Relaxed structures from a DFT study of GeH4 adsorbed on fluorinated wurtzite ZnO(10-10), with 11.9 F per nm²

They can include metastable forms and reference structures, such as a clean host or a free molecule. Learned potentials proposed many of the starting structures, and made any amorphous part.

A slab (F32GeH4O48Zn64), relaxed in r2SCAN+rVV10 with the first 72 atoms held:
149
Lattice="12.9027 0 0 0 10.3924 0 0 0 30" pbc="T T F"
F 0.228 5.084 5
F 6.679 5.086 5.002
F 0.231 10.291 5
F 6.679 10.28 5.001
F 3.348 4.795 5.56
F 9.8 4.792 5.567
F 3.35 9.99 5.565
F 9.803 9.985 5.575
Zn 5.143 0.086 6.165
Zn 11.598 0.092 6.163
Zn 5.142 5.278 6.165
Zn 11.596 5.282 6.166
Zn 1.609 5.006 6.352
Zn 8.059 5.004 6.354
Zn 1.609 10.204 6.354
Zn 8.057 10.197 6.355
O 4.894 1.881 6.752
O 11.345 1.885 6.753
O 4.891 7.072 6.755
O 11.343 7.074 6.755
F 1.657 1.815 6.924
F 8.106 1.809 6.923
F 1.655 7.01 6.924
F 8.105 7.008 6.924
Zn 6.365 2.623 7.646
Zn 12.816 2.628 7.646
O 0.067 4.546 7.565
O 6.515 4.541 7.564
Zn 6.362 7.818 7.645
Zn 12.815 7.821 7.645
O 0.065 9.74 7.562
O 6.511 9.736 7.564
Zn 3.394 2.386 7.68
Zn 9.843 2.387 7.68
Zn 3.392 7.582 7.68
Zn 9.842 7.583 7.68
F 2.96 4.326 7.984
F 9.396 4.321 7.989
F 2.952 9.521 7.987
F 9.393 9.515 7.994
Zn 0.012 5.168 9.414
Zn 6.463 5.165 9.413
Zn 0.011 10.362 9.412
Zn 6.462 10.361 9.413
O 0.015 1.943 9.505
O 6.466 1.941 9.506
O 0.015 7.141 9.506
O 6.466 7.138 9.506
O 3.229 1.921 9.574
O 9.68 1.92 9.573
O 3.228 7.118 9.574
O 9.68 7.115 9.574
Zn 3.212 5.186 9.766
Zn 9.664 5.185 9.766
Zn 3.213 10.382 9.767
Zn 9.664 10.382 9.767
Zn 1.595 2.583 10.441
Zn 4.875 2.57 10.447
Zn 8.046 2.583 10.441
Zn 11.327 2.569 10.447
Zn 1.595 7.781 10.441
Zn 4.876 7.765 10.447
Zn 8.047 7.78 10.441
Zn 11.326 7.766 10.447
O 1.552 4.545 10.519
O 4.884 4.542 10.481
O 8.002 4.544 10.52
O 11.336 4.541 10.481
O 1.551 9.742 10.519
O 4.884 9.737 10.481
O 8.002 9.741 10.52
O 11.336 9.738 10.481
O 1.55 1.97 12.309
O 4.893 1.953 12.342
O 8 1.957 12.31
O 11.345 1.953 12.344
Zn 4.901 5.181 12.344
Zn 11.366 5.183 12.34
O 1.552 7.163 12.311
O 4.895 7.155 12.348
O 7.998 7.152 12.315
O 11.344 7.157 12.348
Zn 4.911 10.37 12.346
Zn 11.349 10.369 12.348
Zn 1.564 0.008 12.367
Zn 1.57 5.2 12.376
Zn 8.018 5.187 12.377
Zn 8.023 10.384 12.38
Zn 3.219 2.612 13.041
Zn 9.665 2.601 13.049
Zn 3.218 7.806 13.049
Zn 9.661 7.778 13.071
O 3.233 4.548 13.213
O 9.7 4.54 13.186
O 3.23 9.745 13.195
O 9.687 9.719 13.211
O 0.011 4.564 13.344
O 6.451 4.551 13.329
O 6.462 9.728 13.329
O 0.01 9.753 13.332
Zn 0.015 2.594 13.416
Zn 6.467 2.58 13.426
Zn 0.017 7.783 13.423
Zn 6.471 7.76 13.446
F 9.417 1.72 14.821
F 2.953 1.777 14.83
F 2.975 6.954 14.836
F 9.396 6.925 14.86
Zn 3.408 5.003 15.107
Zn 9.867 4.99 15.082
Zn 3.377 10.224 15.08
Zn 9.85 10.16 15.109
Zn 6.361 0.004 15.186
Zn 12.827 0.071 15.173
Zn 6.375 5.234 15.193
Zn 12.81 5.247 15.202
O 6.502 1.922 15.263
O 0.078 1.986 15.268
O 0.072 7.166 15.274
O 6.505 7.153 15.312
F 8.123 4.285 15.684
F 1.67 4.454 15.894
F 1.661 9.63 15.875
F 8.116 9.602 15.868
O 4.844 9.719 16.049
O 4.889 4.487 16.062
O 11.328 4.501 16.079
O 11.354 9.74 16.071
Zn 8.074 2.372 16.432
Zn 1.617 2.455 16.476
Zn 1.625 7.632 16.464
Zn 5.146 2.685 16.63
Zn 8.041 7.603 16.565
Zn 5.108 7.933 16.642
Zn 11.592 2.7 16.65
Zn 11.628 7.952 16.662
F 3.355 2.226 17.263
F 9.806 2.197 17.255
F 3.348 7.396 17.275
F 9.839 7.544 17.283
H 7.905 5.799 17.517
F 0.23 2.55 17.823
F 6.707 2.584 17.797
F 0.257 7.752 17.83
F 6.623 8.021 17.845
Ge 7.857 5.431 19.027
H 8.738 4.201 19.156
H 6.404 5.145 19.346
H 8.405 6.612 19.799

A slab (F32GeH4O48Zn64), relaxed in r2SCAN+rVV10 with the first 72 atoms held:
149
Lattice="12.9027 0 0 0 10.3924 0 0 0 30" pbc="T T F"
F 0.228 5.084 5
F 6.679 5.086 5.002
F 0.231 10.291 5
F 6.679 10.28 5.001
F 3.348 4.795 5.56
F 9.8 4.792 5.567
F 3.35 9.99 5.565
F 9.803 9.985 5.575
Zn 5.143 0.086 6.165
Zn 11.598 0.092 6.163
Zn 5.142 5.278 6.165
Zn 11.596 5.282 6.166
Zn 1.609 5.006 6.352
Zn 8.059 5.004 6.354
Zn 1.609 10.204 6.354
Zn 8.057 10.197 6.355
O 4.894 1.881 6.752
O 11.345 1.885 6.753
O 4.891 7.072 6.755
O 11.343 7.074 6.755
F 1.657 1.815 6.924
F 8.106 1.809 6.923
F 1.655 7.01 6.924
F 8.105 7.008 6.924
Zn 6.365 2.623 7.646
Zn 12.816 2.628 7.646
O 0.067 4.546 7.565
O 6.515 4.541 7.564
Zn 6.362 7.818 7.645
Zn 12.815 7.821 7.645
O 0.065 9.74 7.562
O 6.511 9.736 7.564
Zn 3.394 2.386 7.68
Zn 9.843 2.387 7.68
Zn 3.392 7.582 7.68
Zn 9.842 7.583 7.68
F 2.96 4.326 7.984
F 9.396 4.321 7.989
F 2.952 9.521 7.987
F 9.393 9.515 7.994
Zn 0.012 5.168 9.414
Zn 6.463 5.165 9.413
Zn 0.011 10.362 9.412
Zn 6.462 10.361 9.413
O 0.015 1.943 9.505
O 6.466 1.941 9.506
O 0.015 7.141 9.506
O 6.466 7.138 9.506
O 3.229 1.921 9.574
O 9.68 1.92 9.573
O 3.228 7.118 9.574
O 9.68 7.115 9.574
Zn 3.212 5.186 9.766
Zn 9.664 5.185 9.766
Zn 3.213 10.382 9.767
Zn 9.664 10.382 9.767
Zn 1.595 2.583 10.441
Zn 4.875 2.57 10.447
Zn 8.046 2.583 10.441
Zn 11.327 2.569 10.447
Zn 1.595 7.781 10.441
Zn 4.876 7.765 10.447
Zn 8.047 7.78 10.441
Zn 11.326 7.766 10.447
O 1.552 4.545 10.519
O 4.884 4.542 10.481
O 8.002 4.544 10.52
O 11.336 4.541 10.481
O 1.551 9.742 10.519
O 4.884 9.737 10.481
O 8.002 9.741 10.52
O 11.336 9.738 10.481
O 1.546 1.956 12.315
O 4.893 1.961 12.348
O 8.003 1.967 12.312
O 11.346 1.959 12.348
Zn 4.897 5.173 12.348
Zn 11.361 5.174 12.346
O 4.893 7.149 12.344
O 11.344 7.15 12.342
O 1.549 7.153 12.31
O 8.001 7.166 12.309
Zn 4.914 10.379 12.34
Zn 11.352 10.378 12.345
Zn 8.021 0.004 12.376
Zn 1.572 5.188 12.38
Zn 8.015 5.204 12.367
Zn 1.567 10.383 12.377
Zn 9.669 2.61 13.05
Zn 3.214 7.797 13.05
Zn 9.67 7.808 13.041
Zn 3.21 2.582 13.071
O 3.236 4.523 13.211
O 9.681 4.549 13.195
O 3.248 9.736 13.187
O 9.685 9.744 13.213
O 0.01 4.532 13.329
O 6.461 4.557 13.332
O -0.001 9.748 13.329
O 6.462 9.759 13.345
Zn 0.019 2.563 13.447
Zn 6.468 2.587 13.423
Zn 0.015 7.776 13.426
Zn 6.466 7.789 13.416
F 9.427 1.758 14.837
F 2.965 6.916 14.821
F 9.404 6.974 14.831
F 2.946 1.73 14.859
Zn 3.398 4.964 15.109
Zn 9.827 5.028 15.08
Zn 3.415 10.187 15.082
Zn 9.858 10.199 15.108
Zn 12.825 0.037 15.193
Zn 6.359 0.051 15.203
Zn 12.812 5.2 15.186
Zn 6.374 5.267 15.174
O 0.053 1.956 15.313
O 6.523 1.97 15.275
O 0.05 7.119 15.263
O 6.529 7.182 15.269
F 1.671 9.482 15.686
F 1.664 4.406 15.868
F 8.112 4.434 15.876
F 8.121 9.65 15.895
O 11.295 4.524 16.049
O 4.901 4.543 16.071
O 4.876 9.699 16.08
O 11.339 9.684 16.063
Zn 1.622 7.569 16.433
Zn 8.075 2.436 16.465
Zn 8.068 7.651 16.477
Zn 1.588 2.407 16.565
Zn 11.558 2.737 16.642
Zn 11.596 7.881 16.63
Zn 5.176 2.755 16.662
Zn 5.141 7.897 16.651
F 9.798 2.202 17.276
F 3.385 2.346 17.284
F 3.353 7.395 17.255
F 9.805 7.422 17.264
H 1.449 0.605 17.52
F 6.707 2.555 17.831
F 0.17 2.828 17.845
F 6.681 7.747 17.824
F 0.254 7.779 17.797
Ge 1.389 0.242 19.03
H 2.264 9.401 19.169
H 12.836 10.357 19.342
H 1.939 1.423 19.801

A slab (F32GeH4O48Zn64), relaxed in r2SCAN+rVV10 with the first 72 atoms held:
149
Lattice="12.9027 0 0 0 10.3924 0 0 0 30" pbc="T T F"
F 0.228 5.084 5
F 6.679 5.086 5.002
F 0.231 10.291 5
F 6.679 10.28 5.001
F 3.348 4.795 5.56
F 9.8 4.792 5.567
F 3.35 9.99 5.565
F 9.803 9.985 5.575
Zn 5.143 0.086 6.165
Zn 11.598 0.092 6.163
Zn 5.142 5.278 6.165
Zn 11.596 5.282 6.166
Zn 1.609 5.006 6.352
Zn 8.059 5.004 6.354
Zn 1.609 10.204 6.354
Zn 8.057 10.197 6.355
O 4.894 1.881 6.752
O 11.345 1.885 6.753
O 4.891 7.072 6.755
O 11.343 7.074 6.755
F 1.657 1.815 6.924
F 8.106 1.809 6.923
F 1.655 7.01 6.924
F 8.105 7.008 6.924
Zn 6.365 2.623 7.646
Zn 12.816 2.628 7.646
O 0.067 4.546 7.565
O 6.515 4.541 7.564
Zn 6.362 7.818 7.645
Zn 12.815 7.821 7.645
O 0.065 9.74 7.562
O 6.511 9.736 7.564
Zn 3.394 2.386 7.68
Zn 9.843 2.387 7.68
Zn 3.392 7.582 7.68
Zn 9.842 7.583 7.68
F 2.96 4.326 7.984
F 9.396 4.321 7.989
F 2.952 9.521 7.987
F 9.393 9.515 7.994
Zn 0.012 5.168 9.414
Zn 6.463 5.165 9.413
Zn 0.011 10.362 9.412
Zn 6.462 10.361 9.413
O 0.015 1.943 9.505
O 6.466 1.941 9.506
O 0.015 7.141 9.506
O 6.466 7.138 9.506
O 3.229 1.921 9.574
O 9.68 1.92 9.573
O 3.228 7.118 9.574
O 9.68 7.115 9.574
Zn 3.212 5.186 9.766
Zn 9.664 5.185 9.766
Zn 3.213 10.382 9.767
Zn 9.664 10.382 9.767
Zn 1.595 2.583 10.441
Zn 4.875 2.57 10.447
Zn 8.046 2.583 10.441
Zn 11.327 2.569 10.447
Zn 1.595 7.781 10.441
Zn 4.876 7.765 10.447
Zn 8.047 7.78 10.441
Zn 11.326 7.766 10.447
O 1.552 4.545 10.519
O 4.884 4.542 10.481
O 8.002 4.544 10.52
O 11.336 4.541 10.481
O 1.551 9.742 10.519
O 4.884 9.737 10.481
O 8.002 9.741 10.52
O 11.336 9.738 10.481
O 1.546 1.956 12.315
O 4.893 1.961 12.348
O 8.003 1.967 12.312
O 11.346 1.959 12.348
Zn 4.897 5.173 12.348
Zn 11.361 5.174 12.346
O 4.893 7.149 12.344
O 11.344 7.15 12.342
O 1.549 7.154 12.31
O 8.001 7.166 12.309
Zn 4.915 10.379 12.34
Zn 11.352 10.378 12.344
Zn 8.021 0.004 12.376
Zn 1.572 5.188 12.379
Zn 8.015 5.203 12.367
Zn 1.567 10.384 12.377
Zn 9.669 2.609 13.049
Zn 3.214 7.797 13.049
Zn 9.67 7.808 13.041
Zn 3.21 2.582 13.07
O 3.236 4.523 13.211
O 9.681 4.548 13.196
O 3.248 9.736 13.186
O 9.685 9.744 13.213
O 0.01 4.532 13.329
O 6.461 4.557 13.332
O -0.001 9.748 13.329
O 6.462 9.759 13.345
Zn 0.019 2.564 13.447
Zn 6.468 2.587 13.423
Zn 0.015 7.777 13.426
Zn 6.466 7.789 13.416
F 9.426 1.757 14.837
F 2.965 6.916 14.822
F 9.404 6.974 14.831
F 2.946 1.73 14.858
Zn 3.398 4.963 15.108
Zn 9.827 5.028 15.081
Zn 3.416 10.187 15.082
Zn 9.859 10.199 15.107
Zn 12.826 0.038 15.193
Zn 6.359 0.051 15.202
Zn 12.812 5.201 15.186
Zn 6.374 5.267 15.175
O 0.053 1.957 15.313
O 6.523 1.97 15.274
O 0.051 7.119 15.263
O 6.528 7.182 15.269
F 1.672 9.483 15.685
F 1.664 4.406 15.868
F 8.111 4.434 15.876
F 8.121 9.649 15.894
O 11.295 4.524 16.049
O 4.901 4.542 16.072
O 4.876 9.699 16.08
O 11.34 9.684 16.063
Zn 1.623 7.57 16.432
Zn 8.074 2.436 16.465
Zn 8.068 7.651 16.476
Zn 1.588 2.407 16.565
Zn 11.559 2.738 16.644
Zn 11.597 7.881 16.63
Zn 5.175 2.754 16.661
Zn 5.141 7.897 16.651
F 9.798 2.203 17.276
F 3.385 2.343 17.283
F 3.354 7.396 17.255
F 9.806 7.424 17.264
H 1.436 0.603 17.518
F 6.706 2.554 17.831
F 0.171 2.827 17.846
F 6.681 7.747 17.824
F 0.255 7.782 17.797
Ge 1.401 0.234 19.028
H 2.285 9.397 19.151
H 12.855 10.341 19.363
H 1.957 1.416 19.792

A slab (F32GeH4O48Zn64), relaxed in r2SCAN+rVV10 with the first 72 atoms held:
149
Lattice="12.9027 0 0 0 10.3924 0 0 0 30" pbc="T T F"
F 0.228 5.084 5
F 6.679 5.086 5.002
F 0.231 10.291 5
F 6.679 10.28 5.001
F 3.348 4.795 5.56
F 9.8 4.792 5.567
F 3.35 9.99 5.565
F 9.803 9.985 5.575
Zn 5.143 0.086 6.165
Zn 11.598 0.092 6.163
Zn 5.142 5.278 6.165
Zn 11.596 5.282 6.166
Zn 1.609 5.006 6.352
Zn 8.059 5.004 6.354
Zn 1.609 10.204 6.354
Zn 8.057 10.197 6.355
O 4.894 1.881 6.752
O 11.345 1.885 6.753
O 4.891 7.072 6.755
O 11.343 7.074 6.755
F 1.657 1.815 6.924
F 8.106 1.809 6.923
F 1.655 7.01 6.924
F 8.105 7.008 6.924
Zn 6.365 2.623 7.646
Zn 12.816 2.628 7.646
O 0.067 4.546 7.565
O 6.515 4.541 7.564
Zn 6.362 7.818 7.645
Zn 12.815 7.821 7.645
O 0.065 9.74 7.562
O 6.511 9.736 7.564
Zn 3.394 2.386 7.68
Zn 9.843 2.387 7.68
Zn 3.392 7.582 7.68
Zn 9.842 7.583 7.68
F 2.96 4.326 7.984
F 9.396 4.321 7.989
F 2.952 9.521 7.987
F 9.393 9.515 7.994
Zn 0.012 5.168 9.414
Zn 6.463 5.165 9.413
Zn 0.011 10.362 9.412
Zn 6.462 10.361 9.413
O 0.015 1.943 9.505
O 6.466 1.941 9.506
O 0.015 7.141 9.506
O 6.466 7.138 9.506
O 3.229 1.921 9.574
O 9.68 1.92 9.573
O 3.228 7.118 9.574
O 9.68 7.115 9.574
Zn 3.212 5.186 9.766
Zn 9.664 5.185 9.766
Zn 3.213 10.382 9.767
Zn 9.664 10.382 9.767
Zn 1.595 2.583 10.441
Zn 4.875 2.57 10.447
Zn 8.046 2.583 10.441
Zn 11.327 2.569 10.447
Zn 1.595 7.781 10.441
Zn 4.876 7.765 10.447
Zn 8.047 7.78 10.441
Zn 11.326 7.766 10.447
O 1.552 4.545 10.519
O 4.884 4.542 10.481
O 8.002 4.544 10.52
O 11.336 4.541 10.481
O 1.551 9.742 10.519
O 4.884 9.737 10.481
O 8.002 9.741 10.52
O 11.336 9.738 10.481
O 1.552 1.967 12.311
O 4.895 1.959 12.348
O 7.998 1.956 12.315
O 11.344 1.961 12.348
Zn 4.91 5.174 12.346
Zn 11.348 5.173 12.348
O 4.893 7.149 12.343
O 11.345 7.149 12.344
O 1.549 7.166 12.309
O 8 7.153 12.31
Zn 4.9 10.377 12.344
Zn 11.366 10.379 12.34
Zn 1.569 0.004 12.376
Zn 1.564 5.204 12.367
Zn 8.023 5.188 12.38
Zn 8.018 10.383 12.378
Zn 3.218 2.61 13.049
Zn 3.219 7.808 13.041
Zn 9.665 7.797 13.05
Zn 9.661 2.582 13.071
O 3.23 4.548 13.195
O 9.687 4.522 13.211
O 3.233 9.744 13.213
O 9.699 9.736 13.187
O 6.462 4.532 13.33
O 0.01 4.557 13.332
O 6.45 9.747 13.329
O 0.011 9.759 13.344
Zn 0.017 2.587 13.423
Zn 6.471 2.563 13.446
Zn 0.014 7.789 13.416
Zn 6.467 7.776 13.426
F 2.975 1.757 14.837
F 9.417 6.916 14.821
F 2.952 6.973 14.83
F 9.397 1.73 14.86
Zn 3.376 5.028 15.081
Zn 9.85 4.963 15.109
Zn 3.407 10.198 15.107
Zn 9.867 10.187 15.083
Zn 6.374 0.037 15.193
Zn 12.81 0.05 15.203
Zn 6.361 5.2 15.186
Zn 12.826 5.266 15.174
O 0.072 1.969 15.274
O 6.505 1.956 15.313
O 6.502 7.118 15.263
O 0.077 7.181 15.268
F 8.123 9.481 15.685
F 1.66 4.434 15.876
F 8.115 4.406 15.869
F 1.67 9.649 15.894
O 4.843 4.523 16.05
O 11.353 4.543 16.071
O 4.888 9.683 16.063
O 11.327 9.698 16.08
Zn 8.074 7.568 16.432
Zn 1.623 2.436 16.465
Zn 1.616 7.651 16.476
Zn 8.04 2.406 16.565
Zn 5.107 2.737 16.642
Zn 5.145 7.88 16.629
Zn 11.627 2.755 16.662
Zn 11.592 7.896 16.65
F 3.347 2.201 17.276
F 9.837 2.346 17.284
F 3.354 7.422 17.263
F 9.805 7.393 17.255
H 7.901 0.602 17.517
F 0.256 2.555 17.83
F 6.622 2.824 17.845
F 0.229 7.746 17.824
F 6.706 7.779 17.797
Ge 7.85 0.234 19.026
H 8.727 9.393 19.157
H 6.396 10.346 19.345
H 8.402 1.412 19.799
